Relaxed surfaces of MoB6O12 (R-3)

Miller indices refer to the conventional cell with roughly a = 10.2 Å, c = 6.1 Å. A slab's termination, or an adsorbate's site, needn't be the most stable one. Unless it was free, the lattice is the bulk crystal's, which may come from another functional.

A (10-11) slab (18 B, 3 Mo and 36 O atoms), relaxed in r2SCAN+rVV10 with the first 23 atoms held:
57
Lattice="6.5355 0 0 -2.4185 6.0716 0 0 0 29.6757" pbc="T T F"
O 3.788 0.317 12.169
B -1.254 5.475 12.204
O -0.65 4.311 12.593
B 1.974 5.225 12.558
O 0.638 0.248 13.133
B -0.985 3.311 13.453
O 4.245 2.919 13.576
O 1.997 4.873 13.872
O -0.006 2.663 14.142
O 2.476 1.673 14.495
B 3.441 2.624 14.633
Mo 0.72 1.062 14.838
B 2.116 5.571 15.043
O 5.499 0.45 15.181
O -0.973 5.532 15.534
O 3.559 3.322 15.803
O 1.311 5.276 16.1
B 0.006 4.883 16.223
O 0.802 1.875 16.543
B 3.583 2.97 17.117
O -0.329 3.884 17.082
O 4.187 1.806 17.507
B 0.275 2.72 17.472
O 2.664 0.594 7.958
B 1.63 1.431 8.285
O 1.935 2.765 8.266
B 0.445 5.486 8.62
O 0.39 1.059 8.782
O -0.634 4.67 8.777
O 1.607 5.121 9.213
O 3.989 3.961 9.719
B -1.484 4.784 9.809
B -0.147 1.686 9.905
Mo 2.242 3.47 9.991
O 0.526 2.754 10.449
O 5.257 1.241 10.504
O 2.951 1.809 10.587
O -1.348 5.678 10.859
B 4.03 1.12 11.063
O 2.362 4.308 11.655
O 3.195 3.887 18.021
B 3.946 1.003 18.612
O 0.369 2.517 18.816
O 5.025 0.315 19.089
O 2.718 0.882 19.172
O -1.505 5.441 19.226
Mo 3.315 4.724 19.685
B 1.587 0.437 19.771
B 0.505 3.411 19.866
O 1.568 4.233 19.957
O 3.95 3.074 20.462
O 1.05 1.064 20.894
O -0.344 3.525 20.899
B 5.112 2.709 21.055
B -0.191 0.693 21.39
O 3.621 5.43 21.409
O 5.311 1.529 21.718
